Relaxed surfaces of Ir5O10Cs2 (C2/m)

Miller indices refer to the conventional cell with roughly a = 14.8 Å, b = 3.2 Å, c = 10.3 Å, beta = 91.6°. A slab's termination, or an adsorbate's site, needn't be the most stable one. Unless it was free, the lattice is the bulk crystal's, which may come from another functional.

A (20-1) slab (8 Cs, 20 Ir and 40 O atoms), relaxed in r2SCAN:
68
Lattice="3.2385 0 0 0 24.8053 0 0 0 26.4217" pbc="T T F"
O 1.619 10.637 8.133
O 0 23.039 8.133
Cs 1.619 7.131 8.559
Cs 0 19.534 8.559
O 1.619 3 8.697
O 0 15.403 8.697
O 1.619 0.552 8.857
Ir 0 1.751 8.876
O 0 12.955 8.857
Ir 1.619 14.154 8.876
Ir 0 11.002 9.224
Ir 1.619 23.405 9.224
O 0 9.114 10.037
O 1.619 21.517 10.037
O 0 5.257 10.274
O 1.619 17.66 10.274
Ir 1.619 3.982 10.479
O 1.619 11.166 10.531
Ir 0 16.384 10.479
O 0 23.569 10.531
O 0 2.714 10.651
O 1.619 15.117 10.651
Ir 1.619 9.293 11.316
Ir 0 21.696 11.316
O 1.619 7.354 11.703
O 0 19.756 11.703
Cs 1.619 0.563 12.128
Ir 0 6.209 12.07
Cs 0 12.965 12.128
Ir 1.619 18.612 12.07
O 1.619 4.965 12.322
O 0 17.368 12.322
O 0 9.582 12.477
O 1.619 21.984 12.477
O 0 6.799 13.945
O 1.619 19.202 13.945
O 1.619 11.416 14.099
O 0 23.819 14.099
Cs 0 3.415 14.294
Cs 1.619 15.818 14.294
Ir 0 10.172 14.352
Ir 1.619 22.575 14.352
O 1.619 9.027 14.719
O 0 21.43 14.719
Ir 1.619 7.087 15.106
Ir 0 19.49 15.106
O 1.619 1.264 15.77
O 0 13.667 15.77
O 1.619 5.215 15.89
Ir 1.619 12.399 15.943
O 0 17.617 15.89
Ir 0 24.802 15.943
O 0 11.123 16.147
O 1.619 23.526 16.147
O 0 7.267 16.385
O 1.619 19.669 16.385
Ir 0 5.379 17.198
Ir 1.619 17.782 17.198
Ir 1.619 2.227 17.545
Ir 0 14.63 17.545
O 0 3.426 17.565
O 1.619 15.829 17.565
O 0 0.978 17.725
O 1.619 13.381 17.725
Cs 1.619 9.25 17.863
Cs 0 21.652 17.863
O 1.619 5.744 18.289
O 0 18.147 18.289

A (100) slab (16 Cs, 40 Ir and 80 O atoms), relaxed in r2SCAN:
136
Lattice="6.477 0 0 0 20.3177 0 0 0 30.1229" pbc="T T F"
Cs 0.003 2.091 8.216
Cs 3.242 12.25 8.216
Cs 0.003 9.968 8.444
Cs 3.242 20.13 8.445
O 1.623 4.391 8.596
O 4.861 4.39 8.596
O 1.623 14.549 8.598
O 4.861 14.548 8.598
Ir 3.242 5.114 9.524
Ir 0.003 5.152 9.516
Ir 0.003 15.273 9.525
Ir 3.242 15.312 9.517
O 1.633 6.057 10.265
O 4.851 6.057 10.266
O 1.612 16.217 10.265
O 4.871 16.217 10.265
O 0.003 3.504 10.625
O 3.242 3.465 10.596
O 0.003 13.622 10.594
O 3.242 13.662 10.624
O 1.626 1.023 10.738
O 4.858 1.023 10.738
O 0.003 8.462 10.675
O 3.242 8.472 10.652
O 1.619 11.181 10.737
O 4.864 11.181 10.737
O 0.003 18.632 10.652
O 3.242 18.623 10.675
Ir 1.63 7.549 11.53
Ir 4.854 7.549 11.53
Ir 1.615 17.709 11.53
Ir 4.869 17.708 11.53
Ir 0.003 0.107 11.643
Ir 1.628 2.849 11.65
Ir 4.856 2.849 11.65
Ir 3.242 10.265 11.642
Ir 1.617 13.007 11.649
Ir 4.867 13.007 11.649
Ir 3.242 0.111 11.678
Ir 0.003 10.269 11.677
O 0.003 6.729 12.405
O 3.242 6.732 12.404
O 0.003 16.891 12.403
O 3.242 16.888 12.404
O 0.003 1.962 12.569
O 3.242 1.965 12.583
O 1.631 9.324 12.562
O 4.853 9.324 12.562
O 0.003 12.124 12.581
O 3.242 12.121 12.568
O 1.615 19.484 12.563
O 4.869 19.484 12.563
O 1.624 4.41 12.842
O 4.86 4.411 12.841
O 1.621 14.569 12.84
O 4.863 14.569 12.839
Ir 0.003 5.25 13.703
Ir 3.242 5.25 13.706
Ir 0.004 15.409 13.704
Ir 3.242 15.408 13.701
O 1.621 6.043 14.721
O 4.862 6.044 14.718
O 1.624 16.201 14.719
O 4.86 16.203 14.716
Cs 1.622 1.658 15.032
Cs 4.861 1.658 15.041
Cs 0.004 8.429 15.036
Cs 3.241 8.428 15.043
Cs 1.623 11.817 15.031
Cs 4.861 11.817 15.04
Cs 0.004 18.587 15.042
Cs 3.241 18.588 15.035
O 0.004 4.044 15.357
O 3.241 4.044 15.357
O 0.004 14.203 15.355
O 3.241 14.203 15.356
Ir 1.622 4.837 16.374
Ir 4.861 4.838 16.371
Ir 1.623 14.996 16.372
Ir 4.861 14.997 16.369
O 0.001 5.677 17.235
O 3.244 5.677 17.235
O 0.001 15.836 17.233
O 3.244 15.836 17.234
O 0.015 0.763 17.513
O 3.23 0.763 17.513
O 1.622 8.125 17.508
O 4.861 8.122 17.493
O 0.015 10.921 17.513
O 3.23 10.921 17.513
O 1.623 18.284 17.507
O 4.861 18.281 17.492
O 1.623 3.356 17.676
O 4.861 3.357 17.667
O 1.623 13.514 17.674
O 4.861 13.516 17.666
Ir 3.248 7.239 18.427
Ir 6.474 7.239 18.427
Ir 1.623 9.981 18.434
Ir 4.861 9.977 18.397
Ir 3.248 17.397 18.426
Ir 6.474 17.397 18.426
Ir 1.623 20.14 18.434
Ir 4.861 20.135 18.397
Ir 0.008 2.538 18.546
Ir 3.236 2.538 18.546
Ir 0.009 12.697 18.544
Ir 3.237 12.697 18.544
O 3.246 9.065 19.338
O 6.476 9.065 19.338
O 3.246 19.223 19.338
O 6.476 19.223 19.338
O 1.622 1.615 19.427
O 4.861 1.624 19.398
O 1.623 11.775 19.426
O 4.861 11.783 19.397
O 1.623 6.578 19.451
O 4.861 6.627 19.482
O 1.623 16.737 19.45
O 4.861 16.785 19.481
O 3.252 4.029 19.811
O 6.47 4.03 19.811
O 3.252 14.189 19.809
O 6.47 14.189 19.809
Ir 4.861 15.132 20.55
Ir 1.622 4.935 20.561
Ir 4.861 4.973 20.551
Ir 1.622 15.093 20.56
O 0.003 5.696 21.48
O 3.242 5.696 21.48
O 0.003 15.855 21.479
O 3.242 15.855 21.479
Cs 4.861 0.117 21.63
Cs 4.861 10.278 21.63
Cs 1.622 7.997 21.857
Cs 1.623 18.155 21.857

A (100) slab (16 Cs, 40 Ir and 80 O atoms), relaxed in r2SCAN with the first 40 atoms held:
136
Lattice="6.477 0 0 0 20.3177 0 0 0 30.242" pbc="T T F"
O 0 9.325 12.592
O 3.239 9.325 12.592
O 0 19.484 12.592
O 3.239 19.484 12.592
O 1.619 1.944 12.712
O 4.858 1.944 12.712
O 1.619 12.103 12.712
O 4.858 12.103 12.712
O 0 4.407 13.045
O 3.239 4.407 13.045
O 0 14.566 13.045
O 3.239 14.566 13.045
Ir 1.619 5.296 13.848
Ir 4.858 5.296 13.848
Ir 1.619 15.455 13.848
Ir 4.858 15.455 13.848
O 0 6.136 14.822
O 3.239 6.136 14.822
O 0 16.295 14.822
O 3.239 16.295 14.822
Cs 1.619 8.513 15.121
Cs 4.858 8.513 15.121
Cs 1.619 18.672 15.121
Cs 4.858 18.672 15.121
Cs 0 1.772 15.24
Cs 3.239 1.772 15.24
Cs 0 11.931 15.24
Cs 3.239 11.931 15.24
O 1.619 4.149 15.539
O 4.858 4.149 15.539
O 1.619 14.308 15.539
O 4.858 14.308 15.539
Ir 0 4.989 16.513
Ir 3.239 4.989 16.513
Ir 0 15.148 16.513
Ir 3.239 15.148 16.513
O 1.619 5.878 17.316
O 4.858 5.878 17.316
O 1.619 16.037 17.316
O 4.858 16.037 17.316
Cs 0 8.121 8.305
Cs 0 18.279 8.305
Cs 1.621 1.999 8.522
Cs 4.856 1.999 8.522
Cs 1.621 12.157 8.522
Cs 4.856 12.157 8.522
O 0 4.397 8.633
O 3.239 4.384 8.644
O 3.239 14.543 8.644
O 0 14.556 8.633
Ir 1.629 5.19 9.546
Ir 4.848 5.19 9.546
Ir 1.629 15.349 9.546
Ir 4.848 15.349 9.546
O 0 6.057 10.343
O 3.239 6.084 10.303
O 0 16.216 10.343
O 3.239 16.243 10.303
O 1.616 8.482 10.701
O 4.861 8.482 10.701
O 1.616 18.641 10.701
O 4.861 18.641 10.701
O 0 1.076 10.836
O 3.239 1.079 10.843
O 1.614 3.533 10.821
O 4.863 3.533 10.821
O 0 11.234 10.836
O 3.239 11.238 10.843
O 1.614 13.692 10.821
O 4.863 13.692 10.821
Ir 0 7.553 11.604
Ir 3.239 7.553 11.576
Ir 0 17.712 11.604
Ir 3.239 17.712 11.576
Ir 1.62 0.124 11.718
Ir 4.857 0.124 11.718
Ir 1.62 10.283 11.718
Ir 4.857 10.283 11.718
Ir 0 2.868 11.827
Ir 3.239 2.869 11.827
Ir 0 13.026 11.827
Ir 3.239 13.028 11.827
O 1.625 6.742 12.486
O 4.852 6.742 12.486
O 1.625 16.9 12.486
O 4.852 16.9 12.486
O 0 8.33 17.605
O 3.239 8.339 17.606
O 0 18.489 17.605
O 3.239 18.498 17.606
O 1.623 0.968 17.694
O 4.855 0.968 17.694
O 1.623 11.127 17.694
O 4.855 11.127 17.694
O 0 3.552 17.859
O 3.239 3.553 17.859
O 0 13.71 17.859
O 3.239 13.712 17.859
Ir 1.622 7.437 18.523
Ir 4.855 7.437 18.523
Ir 1.622 17.595 18.523
Ir 4.855 17.595 18.523
Ir 0 0.014 18.571
Ir 3.239 0.014 18.585
Ir 0 10.173 18.571
Ir 3.239 10.173 18.585
Ir 1.621 2.727 18.732
Ir 4.856 2.727 18.732
Ir 1.621 12.885 18.732
Ir 4.856 12.885 18.732
O 1.617 9.237 19.423
O 4.861 9.237 19.423
O 1.617 19.395 19.423
O 4.86 19.395 19.423
O 3.239 6.787 19.543
O 3.239 16.946 19.543
O 0 1.793 19.573
O 3.239 1.796 19.57
O 0 6.787 19.558
O 0 11.952 19.573
O 3.239 11.955 19.57
O 0 16.946 19.558
O 1.627 4.249 19.966
O 4.85 4.249 19.966
O 1.627 14.408 19.966
O 4.85 14.408 19.966
Ir 0 5.184 20.698
Ir 3.239 5.218 20.694
Ir 0 15.343 20.698
Ir 3.239 15.377 20.694
O 1.616 5.94 21.592
O 4.861 5.94 21.592
O 1.616 16.099 21.592
O 4.861 16.099 21.592
Cs 0 8.526 21.964
Cs 0 18.685 21.964
